Relaxed structures from a DFT study of these cases:
- the reaction [C4H4N]* + MoCl5 → Cl* + [C4H4N]MoCl4 at a full inhibitor layer of pyrrole (bound by pyrrole + OH* → C4H4N* + H2O; 2.7 per nm²), less one molecule per cell, on amorphous Al2O3 with 7.2 OH per nm²
- MoCl5 adsorbed on a full inhibitor layer of pyrrole (bound by pyrrole + OH* → C4H4N* + H2O; 2.7 per nm²), less one molecule per cell, on amorphous Al2O3 with 7.2 OH per nm²
- the reaction O-H* + MoCl5 → O-MoCl4* + HCl at a full inhibitor layer of pyrrole (bound by pyrrole + OH* → C4H4N* + H2O; 2.7 per nm²), less one molecule per cell, on amorphous Al2O3 with 7.2 OH per nm²
- the reaction [C4H4N]* + MoCl5 → Cl* + [C4H4N]MoCl4 at a full inhibitor layer of pyrrole (bound by pyrrole + OH* → C4H4N* + H2O; 2.7 per nm²) on amorphous Al2O3 with 7.2 OH per nm²
- the reaction MoCl5 → MoCl4* + Cl* at a full inhibitor layer of pyrrole (bound by pyrrole + OH* → C4H4N* + H2O; 2.7 per nm²) on amorphous Al2O3 with 7.2 OH per nm²
- the reaction O-H* + MoCl5 → O-MoCl4* + HCl at a full inhibitor layer of pyrrole (bound by pyrrole + OH* → C4H4N* + H2O; 2.7 per nm²) on amorphous Al2O3 with 7.2 OH per nm²
- MoCl5 adsorbed on a full inhibitor layer of pyrrole (bound by pyrrole + OH* → C4H4N* + H2O; 2.7 per nm²) on amorphous Al2O3 with 7.2 OH per nm²

They can include metastable forms and reference structures, such as a clean host or a free molecule. Learned potentials proposed many of the starting structures, and made any amorphous part.

A slab (Al36C8Cl5H20MoN2O59, net moment 1 μB), relaxed in r2SCAN+rVV10 with the first 52 atoms held:
131
Lattice="10.3634 0 0 -0.0736 10.699 0 0 0 27.5" pbc="T T F"
H 0.559 4.656 6
H 9.607 0.713 6.199
H 5.632 10.403 6.731
O 0.467 5.129 6.829
O 9.748 10.666 6.761
H 9.216 6.821 7.071
O 5.081 10.394 7.52
H 5.85 3.325 7.611
H 1.074 0.032 7.696
O 8.667 6.339 7.703
O 9.895 2.857 7.856
O 7.309 9.059 7.923
O 7.394 1.112 8.008
O 5.21 2.731 8.013
O 2.407 3.369 8.13
Al 9.449 4.684 8.081
Al 1.776 5.05 8.104
O 2.843 6.349 8.106
Al 8.641 10.293 8.097
O 1.708 0.529 8.281
Al 1.059 2.227 8.485
Al 5.694 1.061 8.626
O 7.882 4.029 8.639
O 9.609 8.793 8.656
Al 8.473 2.212 8.85
Al 5.698 9.097 8.78
Al 8.071 7.672 8.858
O 3.776 9.044 9.201
Al 3.864 3.176 9.336
O 0.419 4.942 9.326
O 9.387 0.712 9.424
Al 3.141 7.388 9.432
O 4.031 1.361 9.509
O 6.329 7.542 9.528
Al 2.936 10.63 9.5
O 5.972 10.427 9.972
Al 6.879 4.149 10.114
O 0.801 2.328 10.245
O 5.134 4.168 10.174
Al 10.305 8.272 10.16
O 1.593 7.613 10.329
O 9.011 7.104 10.36
O 7.605 2.534 10.503
O 2.728 4.054 10.619
Al 0.226 0.58 10.739
O 4.096 6.629 10.674
Al 0.954 4.024 10.781
O 1.936 10.629 10.955
O 7.274 5.504 11.122
Al 5.875 6.843 11.183
O 9.971 9.604 11.252
Al 4.009 4.947 11.604
Al 5.869 10.125 11.645
Al 8.892 5.926 11.699
O 10.067 4.554 11.946
Al 8.005 1.812 12.09
Al 2.008 7.282 12.084
O 9.725 1.295 12.217
O 6.372 8.46 12.186
O 4.375 10.538 12.536
O 6.871 0.553 12.574
O 2.488 5.654 12.572
O 5.234 5.968 12.61
O 0.3 7.439 12.664
Al 2.539 10.395 12.679
O 4.491 3.596 12.819
Al 10.108 9.136 12.895
O 2.753 8.54 13.087
O 7.606 3.103 13.186
O 2.308 1.423 13.337
O 8.641 5.935 13.501
O 0.893 10.231 13.529
Al 0.375 1.214 13.736
Al 3.514 2.541 13.815
Al 6.015 3.33 13.824
Al 9.711 4.362 13.815
Al 7.105 8.526 13.856
O 8.849 8.604 13.956
Al 5.365 0.208 14.071
O 0.193 2.884 14.334
Al 2.272 5.4 14.306
Al 5.165 6.154 14.313
Al 9.967 7.049 14.436
O 5.06 1.891 14.503
O 0.571 5.521 14.538
O 6.532 7.148 14.743
O 2.596 3.718 14.817
O 6.677 10.005 14.777
H 1.656 3.351 14.897
O 6.046 4.727 14.927
O 3.523 6.557 14.877
O 9.477 0.823 15.035
Al 2.881 8.321 14.958
O 4.016 9.841 15.011
Al 7.655 5.643 15.107
O 1.01 8.032 15.184
O 8.663 4.185 15.338
Al 8.057 0.048 15.73
Al 9.24 2.554 15.739
O 8.898 6.738 15.93
H 4.278 9.91 15.955
H 0.918 8.047 16.147
O 7.639 1.716 16.266
H 8.566 7.498 16.433
N 2.912 8.369 16.897
H 7.037 1.889 17
O 8.41 9.53 16.951
N -0.019 2.759 17.232
H 2.41 10.426 17.186
H 9.309 9.575 17.301
H 10.254 4.881 17.437
H 3.287 6.334 17.442
H 0.596 0.756 17.631
C 2.473 9.444 17.631
Cl 5.493 10.68 17.736
C 0.746 1.802 17.846
C 0.365 3.965 17.759
C 2.956 7.306 17.77
Cl 6.227 7.513 17.787
C 1.374 3.77 18.702
C 1.624 2.393 18.752
Mo 7.221 9.318 18.867
C 2.549 7.708 19.038
C 2.234 9.07 18.951
Cl 8.335 0.629 19.333
H 1.844 4.543 19.289
H 2.336 1.877 19.376
Cl 9.047 8.022 19.481
H 1.894 9.716 19.745
H 2.505 7.088 19.919
Cl 6.108 9.141 20.81

A slab (Al36C8Cl5H20MoN2O59, net moment 1 μB), relaxed in r2SCAN+rVV10 with the first 52 atoms held:
131
Lattice="10.3634 0 0 -0.0736 10.699 0 0 0 27.5" pbc="T T F"
H 0.559 4.656 6
H 9.607 0.713 6.199
H 5.632 10.403 6.731
O 0.467 5.129 6.829
O 9.748 10.666 6.761
H 9.216 6.821 7.071
O 5.081 10.394 7.52
H 5.85 3.325 7.611
H 1.074 0.032 7.696
O 8.667 6.339 7.703
O 9.895 2.857 7.856
O 7.309 9.059 7.923
O 7.394 1.112 8.008
O 5.21 2.731 8.013
O 2.407 3.369 8.13
Al 9.449 4.684 8.081
Al 1.776 5.05 8.104
O 2.843 6.349 8.106
Al 8.641 10.293 8.097
O 1.708 0.529 8.281
Al 1.059 2.227 8.485
Al 5.694 1.061 8.626
O 7.882 4.029 8.639
O 9.609 8.793 8.656
Al 8.473 2.212 8.85
Al 5.698 9.097 8.78
Al 8.071 7.672 8.858
O 3.776 9.044 9.201
Al 3.864 3.176 9.336
O 0.419 4.942 9.326
O 9.387 0.712 9.424
Al 3.141 7.388 9.432
O 4.031 1.361 9.509
O 6.329 7.542 9.528
Al 2.936 10.63 9.5
O 5.972 10.427 9.972
Al 6.879 4.149 10.114
O 0.801 2.328 10.245
O 5.134 4.168 10.174
Al 10.305 8.272 10.16
O 1.593 7.613 10.329
O 9.011 7.104 10.36
O 7.605 2.534 10.503
O 2.728 4.054 10.619
Al 0.226 0.58 10.739
O 4.096 6.629 10.674
Al 0.954 4.024 10.781
O 1.936 10.629 10.955
O 7.274 5.504 11.122
Al 5.875 6.843 11.183
O 9.971 9.604 11.252
Al 4.009 4.947 11.604
Al 5.896 10.103 11.635
Al 8.887 5.93 11.717
O 10.059 4.549 11.947
Al 8.021 1.812 12.086
Al 2 7.276 12.074
O 9.732 1.29 12.218
O 6.384 8.444 12.206
O 4.393 10.539 12.48
O 6.871 0.56 12.577
O 2.485 5.655 12.572
O 5.232 5.982 12.618
O 0.297 7.449 12.669
Al 2.561 10.399 12.684
O 4.508 3.592 12.784
Al 10.105 9.146 12.901
O 2.764 8.532 13.057
O 7.66 3.098 13.209
O 2.306 1.445 13.314
O 8.631 5.948 13.516
O 0.911 10.23 13.53
Al 0.392 1.218 13.726
Al 3.525 2.554 13.789
Al 6.038 3.359 13.782
Al 9.629 4.366 13.833
Al 7.088 8.482 13.896
Al 5.4 0.242 13.997
O 8.834 8.645 13.972
Al 2.258 5.413 14.305
Al 5.176 6.148 14.324
O 0.156 2.882 14.353
Al 9.943 7.021 14.411
O 5.084 1.909 14.469
O 0.555 5.497 14.548
H 1.63 3.355 14.827
O 2.581 3.718 14.786
O 6.63 9.99 14.784
O 6.032 4.709 14.9
O 3.52 6.573 14.881
O 6.496 7.161 14.864
Al 2.854 8.335 14.907
O 3.88 10.005 14.88
O 9.499 0.79 15.023
O 1.028 8.005 15.175
O 8.64 4.164 15.411
Al 7.585 5.625 15.452
Al 9.197 2.498 15.711
Al 8.054 10.615 15.694
H 3.837 10.265 15.811
O 8.959 6.798 15.943
H 0.891 7.985 16.132
O 7.659 1.572 16.309
H 8.7 7.639 16.375
H 6.87 1.926 16.736
N 3.007 8.558 16.831
O 8.49 9.413 16.872
H 4.901 7.657 17.239
H 1.27 9.759 17.172
N 10.267 2.699 17.272
H 10.293 4.826 17.281
Cl 4.864 2.952 17.454
C 4.118 8.311 17.594
C 2.216 9.414 17.566
Cl 6.805 5.727 17.686
H 8.007 9.347 17.698
C 0.287 3.922 17.753
H 0.301 0.718 17.921
C 0.492 1.77 18.069
C 4.034 8.995 18.804
C 2.819 9.695 18.789
C 1.144 3.761 18.863
C 1.275 2.401 19.067
Mo 5.866 3.927 19.243
H 1.594 4.558 19.434
H 4.755 8.959 19.605
H 2.415 10.311 19.576
Cl 8.006 3.407 19.673
H 1.856 1.908 19.829
Cl 4.821 5.654 20.233
Cl 4.983 2.361 20.68

A slab (Al36C8Cl5H20MoN2O59, net moment 1 μB), relaxed in r2SCAN+rVV10 with the first 52 atoms held:
131
Lattice="10.3634 0 0 -0.0736 10.699 0 0 0 27.5" pbc="T T F"
H 0.559 4.656 6
H 9.607 0.713 6.199
H 5.632 10.403 6.731
O 0.467 5.129 6.829
O 9.748 10.666 6.761
H 9.216 6.821 7.071
O 5.081 10.394 7.52
H 5.85 3.325 7.611
H 1.074 0.032 7.696
O 8.667 6.339 7.703
O 9.895 2.857 7.856
O 7.309 9.059 7.923
O 7.394 1.112 8.008
O 5.21 2.731 8.013
O 2.407 3.369 8.13
Al 9.449 4.684 8.081
Al 1.776 5.05 8.104
O 2.843 6.349 8.106
Al 8.641 10.293 8.097
O 1.708 0.529 8.281
Al 1.059 2.227 8.485
Al 5.694 1.061 8.626
O 7.882 4.029 8.639
O 9.609 8.793 8.656
Al 8.473 2.212 8.85
Al 5.698 9.097 8.78
Al 8.071 7.672 8.858
O 3.776 9.044 9.201
Al 3.864 3.176 9.336
O 0.419 4.942 9.326
O 9.387 0.712 9.424
Al 3.141 7.388 9.432
O 4.031 1.361 9.509
O 6.329 7.542 9.528
Al 2.936 10.63 9.5
O 5.972 10.427 9.972
Al 6.879 4.149 10.114
O 0.801 2.328 10.245
O 5.134 4.168 10.174
Al 10.305 8.272 10.16
O 1.593 7.613 10.329
O 9.011 7.104 10.36
O 7.605 2.534 10.503
O 2.728 4.054 10.619
Al 0.226 0.58 10.739
O 4.096 6.629 10.674
Al 0.954 4.024 10.781
O 1.936 10.629 10.955
O 7.274 5.504 11.122
Al 5.875 6.843 11.183
O 9.971 9.604 11.252
Al 4.009 4.947 11.604
Al 5.873 10.124 11.643
Al 8.893 5.913 11.694
O 10.049 4.522 11.932
Al 8.013 1.823 12.094
Al 2.02 7.283 12.069
O 9.724 1.291 12.228
O 6.364 8.463 12.203
O 4.381 10.561 12.525
O 6.856 0.574 12.586
O 2.493 5.658 12.565
O 5.238 5.977 12.621
O 0.316 7.451 12.639
Al 2.546 10.411 12.677
O 4.516 3.594 12.813
Al 10.12 9.142 12.895
O 2.764 8.552 13.057
O 7.657 3.111 13.225
O 2.308 1.442 13.343
O 8.64 5.943 13.47
O 0.901 10.242 13.538
Al 0.373 1.226 13.747
Al 3.534 2.549 13.812
Al 6.041 3.371 13.833
Al 9.581 4.353 13.829
Al 7.104 8.488 13.874
O 8.844 8.625 13.938
Al 5.415 0.235 14.034
Al 2.251 5.402 14.293
Al 5.181 6.157 14.328
Al 9.951 6.994 14.341
O 0.131 2.885 14.376
O 5.087 1.905 14.512
O 0.548 5.472 14.509
O 2.582 3.715 14.8
O 6.509 7.171 14.839
O 6.691 10.003 14.793
H 1.635 3.358 14.856
O 3.514 6.562 14.872
Al 2.865 8.317 14.909
O 6.009 4.722 14.969
O 4.01 9.864 14.966
O 9.497 0.805 15.076
O 1.022 7.988 15.125
O 8.603 4.178 15.429
Al 7.564 5.659 15.533
Al 8.046 10.648 15.742
Al 9.221 2.536 15.777
O 9 6.779 15.871
H 4.194 9.926 15.917
H 0.912 7.921 16.084
H 8.758 7.608 16.306
O 7.681 1.574 16.41
N 2.874 8.44 16.867
O 8.567 9.389 16.902
H 7.072 1.829 17.106
H 9.5 9.47 17.144
H 2.096 10.424 17.082
H -0.008 4.928 17.186
N 10.244 2.803 17.338
H 3.651 6.549 17.479
C 2.398 9.512 17.582
C 0.291 4.048 17.738
Cl 6.879 6.069 17.727
C 3.211 7.483 17.79
Cl 5.779 9.268 17.788
H 0.173 0.861 18.18
C 0.395 1.915 18.243
Cl 9.792 7.547 18.8
Mo 7.656 8.413 18.789
C 1.075 3.945 18.898
C 2.427 9.233 18.95
C 2.948 7.942 19.08
C 1.144 2.591 19.215
H 1.509 4.774 19.434
H 2.114 9.897 19.74
Cl 8.245 10.402 19.79
H 3.135 7.401 19.994
H 1.648 2.135 20.052
Cl 6.756 7.573 20.672

A slab (Al36C8Cl5H20MoN2O59, net moment 1 μB), relaxed in r2SCAN+rVV10 with the first 52 atoms held:
131
Lattice="10.3634 0 0 -0.0736 10.699 0 0 0 27.5" pbc="T T F"
H 0.559 4.656 6
H 9.607 0.713 6.199
H 5.632 10.403 6.731
O 0.467 5.129 6.829
O 9.748 10.666 6.761
H 9.216 6.821 7.071
O 5.081 10.394 7.52
H 5.85 3.325 7.611
H 1.074 0.032 7.696
O 8.667 6.339 7.703
O 9.895 2.857 7.856
O 7.309 9.059 7.923
O 7.394 1.112 8.008
O 5.21 2.731 8.013
O 2.407 3.369 8.13
Al 9.449 4.684 8.081
Al 1.776 5.05 8.104
O 2.843 6.349 8.106
Al 8.641 10.293 8.097
O 1.708 0.529 8.281
Al 1.059 2.227 8.485
Al 5.694 1.061 8.626
O 7.882 4.029 8.639
O 9.609 8.793 8.656
Al 8.473 2.212 8.85
Al 5.698 9.097 8.78
Al 8.071 7.672 8.858
O 3.776 9.044 9.201
Al 3.864 3.176 9.336
O 0.419 4.942 9.326
O 9.387 0.712 9.424
Al 3.141 7.388 9.432
O 4.031 1.361 9.509
O 6.329 7.542 9.528
Al 2.936 10.63 9.5
O 5.972 10.427 9.972
Al 6.879 4.149 10.114
O 0.801 2.328 10.245
O 5.134 4.168 10.174
Al 10.305 8.272 10.16
O 1.593 7.613 10.329
O 9.011 7.104 10.36
O 7.605 2.534 10.503
O 2.728 4.054 10.619
Al 0.226 0.58 10.739
O 4.096 6.629 10.674
Al 0.954 4.024 10.781
O 1.936 10.629 10.955
O 7.274 5.504 11.122
Al 5.875 6.843 11.183
O 9.971 9.604 11.252
Al 4.009 4.947 11.604
Al 5.873 10.124 11.644
Al 8.893 5.913 11.694
O 10.048 4.521 11.932
Al 8.013 1.823 12.094
Al 2.019 7.283 12.069
O 9.725 1.291 12.228
O 6.364 8.463 12.203
O 4.38 10.561 12.526
O 6.855 0.576 12.586
O 2.492 5.658 12.564
O 5.237 5.977 12.621
O 0.316 7.45 12.638
Al 2.545 10.41 12.677
O 4.517 3.593 12.812
Al 10.119 9.141 12.895
O 2.763 8.552 13.058
O 7.66 3.112 13.225
O 2.308 1.44 13.344
O 8.639 5.943 13.469
O 0.9 10.241 13.538
Al 0.372 1.225 13.747
Al 3.534 2.548 13.811
Al 6.042 3.371 13.833
Al 9.577 4.351 13.828
Al 7.104 8.486 13.875
O 8.844 8.623 13.938
Al 5.415 0.233 14.036
Al 2.249 5.402 14.291
Al 5.18 6.156 14.329
Al 9.949 6.992 14.341
O 0.13 2.885 14.377
O 5.087 1.904 14.512
O 0.546 5.47 14.509
O 2.581 3.715 14.797
O 6.508 7.17 14.841
O 6.692 10.003 14.792
H 1.633 3.358 14.851
O 3.513 6.561 14.872
Al 2.865 8.316 14.91
O 6.008 4.72 14.97
O 4.014 9.859 14.968
O 9.496 0.805 15.076
O 1.021 7.986 15.125
O 8.602 4.177 15.432
Al 7.561 5.658 15.54
Al 8.047 10.646 15.743
Al 9.22 2.535 15.776
O 8.998 6.777 15.871
H 4.207 9.913 15.918
H 0.913 7.921 16.084
H 8.76 7.607 16.308
O 7.683 1.573 16.413
N 2.873 8.437 16.866
O 8.569 9.389 16.902
H 7.075 1.826 17.111
H 9.501 9.471 17.148
H 2.132 10.433 17.091
H -0.003 4.925 17.189
N 10.242 2.801 17.339
H 3.621 6.53 17.47
C 2.418 9.513 17.587
C 0.286 4.045 17.745
Cl 6.878 6.064 17.73
C 3.194 7.47 17.785
Cl 5.781 9.269 17.783
H 0.152 0.859 18.189
C 0.376 1.913 18.253
Cl 9.793 7.55 18.801
Mo 7.655 8.415 18.792
C 1.051 3.94 18.919
C 2.444 9.229 18.953
C 2.942 7.928 19.077
C 1.111 2.588 19.238
H 1.478 4.77 19.461
H 2.147 9.895 19.747
Cl 8.243 10.408 19.787
H 3.122 7.38 19.988
H 1.599 2.131 20.084
Cl 6.758 7.578 20.677

A slab (Al36C8H20N2O59), relaxed in r2SCAN+rVV10 with the first 52 atoms held:
125
Lattice="10.3634 0 0 -0.0736 10.699 0 0 0 27.5" pbc="T T F"
H 0.559 4.656 6
H 9.607 0.713 6.199
H 5.632 10.403 6.731
O 0.467 5.129 6.829
O 9.748 10.666 6.761
H 9.216 6.821 7.071
O 5.081 10.394 7.52
H 5.85 3.325 7.611
H 1.074 0.032 7.696
O 8.667 6.339 7.703
O 9.895 2.857 7.856
O 7.309 9.059 7.923
O 7.394 1.112 8.008
O 5.21 2.731 8.013
O 2.407 3.369 8.13
Al 9.449 4.684 8.081
Al 1.776 5.05 8.104
O 2.843 6.349 8.106
Al 8.641 10.293 8.097
O 1.708 0.529 8.281
Al 1.059 2.227 8.485
Al 5.694 1.061 8.626
O 7.882 4.029 8.639
O 9.609 8.793 8.656
Al 8.473 2.212 8.85
Al 5.698 9.097 8.78
Al 8.071 7.672 8.858
O 3.776 9.044 9.201
Al 3.864 3.176 9.336
O 0.419 4.942 9.326
O 9.387 0.712 9.424
Al 3.141 7.388 9.432
O 4.031 1.361 9.509
O 6.329 7.542 9.528
Al 2.936 10.63 9.5
O 5.972 10.427 9.972
Al 6.879 4.149 10.114
O 0.801 2.328 10.245
O 5.134 4.168 10.174
Al 10.305 8.272 10.16
O 1.593 7.613 10.329
O 9.011 7.104 10.36
O 7.605 2.534 10.503
O 2.728 4.054 10.619
Al 0.226 0.58 10.739
O 4.096 6.629 10.674
Al 0.954 4.024 10.781
O 1.936 10.629 10.955
O 7.274 5.504 11.122
Al 5.875 6.843 11.183
O 9.971 9.604 11.252
Al 4.009 4.947 11.604
Al 5.876 10.118 11.637
Al 8.886 5.932 11.698
O 10.079 4.593 11.943
Al 8.005 1.818 12.097
Al 2.011 7.286 12.092
O 9.716 1.285 12.195
O 6.374 8.459 12.202
O 4.387 10.565 12.504
O 6.868 0.546 12.589
O 2.486 5.646 12.585
O 5.247 5.965 12.614
O 0.319 7.476 12.705
Al 2.559 10.42 12.683
O 4.461 3.601 12.825
Al 10.113 9.172 12.903
O 2.776 8.552 13.069
O 7.57 3.107 13.177
O 2.314 1.471 13.327
O 8.653 5.968 13.507
O 0.916 10.262 13.516
Al 0.399 1.255 13.702
Al 5.995 3.372 13.808
Al 9.749 4.411 13.822
Al 3.511 2.56 13.869
Al 7.098 8.546 13.878
Al 5.411 0.26 14.016
O 8.847 8.652 13.974
O 0.132 2.906 14.241
Al 2.287 5.407 14.325
Al 5.166 6.173 14.315
O 5.082 1.919 14.522
Al 9.997 7.095 14.469
O 0.594 5.562 14.569
O 3.528 6.599 14.845
O 6.521 7.176 14.792
O 6.657 10.024 14.81
O 6.057 4.753 14.932
Al 2.903 8.353 14.934
O 3.944 9.977 14.929
O 9.476 0.827 14.965
O 2.855 3.83 14.964
Al 7.675 5.67 15.096
O 1.048 8.094 15.226
O 8.661 4.204 15.349
Al 9.264 2.55 15.654
Al 8.079 10.664 15.713
H 2.502 3.612 15.863
O 8.892 6.793 15.941
H 4.045 10.118 15.886
H 0.926 8.213 16.178
O 7.728 1.625 16.354
H 8.604 7.635 16.358
O 8.462 9.405 16.843
H 7.036 1.951 16.93
N 3.163 8.389 16.851
H 0.871 0.707 17.05
N 0.141 2.702 17.058
C 1.095 1.739 17.274
H 0.122 4.815 17.33
H 3.87 6.422 17.277
H 2.539 10.4 17.252
C 0.686 3.901 17.437
C 3.61 7.388 17.678
C 2.938 9.485 17.663
H 8.763 9.593 17.733
C 2.242 2.312 17.79
C 1.979 3.708 17.893
H 3.137 1.795 18.105
H 2.627 4.467 18.307
C 3.666 7.833 18.983
C 3.234 9.178 18.976
H 3.984 7.257 19.838
H 3.138 9.841 19.822

A slab (Al36C8Cl5H20MoN2O59, net moment 1 μB), relaxed in r2SCAN+rVV10 with the first 52 atoms held:
131
Lattice="10.3634 0 0 -0.0736 10.699 0 0 0 27.5" pbc="T T F"
H 0.559 4.656 6
H 9.607 0.713 6.199
H 5.632 10.403 6.731
O 0.467 5.129 6.829
O 9.748 10.666 6.761
H 9.216 6.821 7.071
O 5.081 10.394 7.52
H 5.85 3.325 7.611
H 1.074 0.032 7.696
O 8.667 6.339 7.703
O 9.895 2.857 7.856
O 7.309 9.059 7.923
O 7.394 1.112 8.008
O 5.21 2.731 8.013
O 2.407 3.369 8.13
Al 9.449 4.684 8.081
Al 1.776 5.05 8.104
O 2.843 6.349 8.106
Al 8.641 10.293 8.097
O 1.708 0.529 8.281
Al 1.059 2.227 8.485
Al 5.694 1.061 8.626
O 7.882 4.029 8.639
O 9.609 8.793 8.656
Al 8.473 2.212 8.85
Al 5.698 9.097 8.78
Al 8.071 7.672 8.858
O 3.776 9.044 9.201
Al 3.864 3.176 9.336
O 0.419 4.942 9.326
O 9.387 0.712 9.424
Al 3.141 7.388 9.432
O 4.031 1.361 9.509
O 6.329 7.542 9.528
Al 2.936 10.63 9.5
O 5.972 10.427 9.972
Al 6.879 4.149 10.114
O 0.801 2.328 10.245
O 5.134 4.168 10.174
Al 10.305 8.272 10.16
O 1.593 7.613 10.329
O 9.011 7.104 10.36
O 7.605 2.534 10.503
O 2.728 4.054 10.619
Al 0.226 0.58 10.739
O 4.096 6.629 10.674
Al 0.954 4.024 10.781
O 1.936 10.629 10.955
O 7.274 5.504 11.122
Al 5.875 6.843 11.183
O 9.971 9.604 11.252
Al 4.009 4.947 11.604
Al 5.873 10.123 11.643
Al 8.893 5.913 11.695
O 10.049 4.522 11.932
Al 8.013 1.823 12.095
Al 2.02 7.283 12.069
O 9.724 1.291 12.227
O 6.364 8.462 12.202
O 4.381 10.56 12.525
O 6.856 0.574 12.586
O 2.493 5.658 12.565
O 5.238 5.977 12.621
O 0.316 7.45 12.638
Al 2.546 10.411 12.677
O 4.516 3.594 12.812
Al 10.12 9.142 12.895
O 2.764 8.551 13.058
O 7.657 3.111 13.225
O 2.308 1.441 13.343
O 8.639 5.943 13.471
O 0.901 10.242 13.538
Al 0.372 1.226 13.747
Al 3.534 2.548 13.811
Al 6.041 3.371 13.833
Al 9.581 4.352 13.83
Al 7.104 8.487 13.874
O 8.844 8.625 13.938
Al 5.415 0.234 14.035
Al 2.251 5.402 14.293
Al 5.181 6.157 14.328
Al 9.951 6.993 14.341
O 0.131 2.885 14.375
O 5.087 1.905 14.512
O 0.548 5.472 14.509
O 2.583 3.716 14.8
O 6.509 7.171 14.839
O 6.691 10.003 14.793
H 1.636 3.358 14.857
O 3.515 6.562 14.872
Al 2.865 8.316 14.91
O 6.009 4.721 14.968
O 4.01 9.864 14.966
O 9.496 0.805 15.075
O 1.021 7.988 15.124
O 8.603 4.178 15.43
Al 7.564 5.659 15.534
Al 8.047 10.647 15.742
Al 9.221 2.536 15.777
O 9 6.779 15.871
H 4.193 9.927 15.917
H 0.911 7.923 16.084
H 8.76 7.609 16.307
O 7.683 1.574 16.411
N 2.873 8.44 16.866
O 8.567 9.389 16.902
H 7.076 1.827 17.11
H 9.499 9.475 17.149
H 2.089 10.421 17.08
H -0.003 4.925 17.19
N 10.246 2.801 17.336
H 3.653 6.549 17.479
C 2.394 9.51 17.581
C 0.298 4.044 17.738
Cl 6.877 6.067 17.726
C 3.211 7.483 17.79
Cl 5.777 9.264 17.784
H 0.177 0.855 18.17
C 0.402 1.909 18.235
Cl 9.788 7.546 18.802
Mo 7.654 8.414 18.789
C 1.087 3.936 18.893
C 2.421 9.231 18.948
C 2.944 7.941 19.079
C 1.156 2.58 19.205
H 1.525 4.762 19.429
H 2.104 9.894 19.738
Cl 8.244 10.407 19.786
H 1.664 2.122 20.038
H 3.131 7.401 19.993
Cl 6.751 7.577 20.673

A slab (Al36C8Cl5H20MoN2O59, net moment 1 μB), relaxed in r2SCAN+rVV10 with the first 52 atoms held:
131
Lattice="10.3634 0 0 -0.0736 10.699 0 0 0 27.5" pbc="T T F"
H 0.559 4.656 6
H 9.607 0.713 6.199
H 5.632 10.403 6.731
O 0.467 5.129 6.829
O 9.748 10.666 6.761
H 9.216 6.821 7.071
O 5.081 10.394 7.52
H 5.85 3.325 7.611
H 1.074 0.032 7.696
O 8.667 6.339 7.703
O 9.895 2.857 7.856
O 7.309 9.059 7.923
O 7.394 1.112 8.008
O 5.21 2.731 8.013
O 2.407 3.369 8.13
Al 9.449 4.684 8.081
Al 1.776 5.05 8.104
O 2.843 6.349 8.106
Al 8.641 10.293 8.097
O 1.708 0.529 8.281
Al 1.059 2.227 8.485
Al 5.694 1.061 8.626
O 7.882 4.029 8.639
O 9.609 8.793 8.656
Al 8.473 2.212 8.85
Al 5.698 9.097 8.78
Al 8.071 7.672 8.858
O 3.776 9.044 9.201
Al 3.864 3.176 9.336
O 0.419 4.942 9.326
O 9.387 0.712 9.424
Al 3.141 7.388 9.432
O 4.031 1.361 9.509
O 6.329 7.542 9.528
Al 2.936 10.63 9.5
O 5.972 10.427 9.972
Al 6.879 4.149 10.114
O 0.801 2.328 10.245
O 5.134 4.168 10.174
Al 10.305 8.272 10.16
O 1.593 7.613 10.329
O 9.011 7.104 10.36
O 7.605 2.534 10.503
O 2.728 4.054 10.619
Al 0.226 0.58 10.739
O 4.096 6.629 10.674
Al 0.954 4.024 10.781
O 1.936 10.629 10.955
O 7.274 5.504 11.122
Al 5.875 6.843 11.183
O 9.971 9.604 11.252
Al 4.009 4.947 11.604
Al 5.873 10.124 11.644
Al 8.894 5.913 11.694
O 10.048 4.521 11.931
Al 8.013 1.823 12.094
Al 2.019 7.283 12.069
O 9.725 1.291 12.228
O 6.364 8.463 12.203
O 4.381 10.561 12.526
O 6.855 0.576 12.586
O 2.492 5.658 12.564
O 5.238 5.977 12.622
O 0.316 7.45 12.638
Al 2.546 10.41 12.677
O 4.517 3.593 12.812
Al 10.119 9.141 12.895
O 2.763 8.552 13.058
O 7.661 3.112 13.227
O 2.308 1.44 13.344
O 8.639 5.943 13.469
O 0.901 10.241 13.538
Al 0.373 1.225 13.747
Al 3.534 2.548 13.811
Al 6.043 3.37 13.834
Al 9.577 4.351 13.828
Al 7.104 8.486 13.874
O 8.844 8.624 13.938
Al 5.414 0.233 14.036
Al 2.249 5.401 14.291
Al 5.181 6.156 14.329
Al 9.95 6.992 14.341
O 0.13 2.885 14.377
O 5.087 1.904 14.513
O 0.546 5.47 14.509
H 1.631 3.357 14.849
O 2.58 3.714 14.797
O 6.508 7.17 14.841
O 6.692 10.003 14.792
O 3.513 6.561 14.871
Al 2.864 8.316 14.91
O 6.009 4.72 14.97
O 4.014 9.859 14.968
O 9.496 0.805 15.076
O 1.021 7.985 15.125
O 8.603 4.178 15.432
Al 7.561 5.658 15.541
Al 8.047 10.646 15.742
Al 9.22 2.535 15.774
O 8.998 6.777 15.871
H 4.207 9.914 15.918
H 0.913 7.919 16.084
H 8.759 7.608 16.307
O 7.682 1.573 16.411
N 2.873 8.436 16.866
O 8.569 9.39 16.902
H 7.074 1.826 17.108
H 9.501 9.471 17.146
H 2.141 10.436 17.09
H -0.001 4.923 17.187
N 10.244 2.799 17.337
H 3.611 6.527 17.468
C 2.422 9.515 17.587
C 0.287 4.043 17.743
Cl 6.877 6.067 17.73
C 3.189 7.468 17.784
Cl 5.782 9.28 17.791
H 0.154 0.857 18.187
C 0.376 1.912 18.252
Cl 9.796 7.551 18.8
Mo 7.657 8.416 18.792
C 1.051 3.939 18.917
C 2.446 9.23 18.953
C 2.937 7.926 19.076
C 1.11 2.586 19.237
H 1.477 4.768 19.459
H 2.15 9.897 19.748
Cl 8.25 10.409 19.79
H 3.114 7.378 19.988
H 1.596 2.13 20.084
Cl 6.764 7.577 20.678
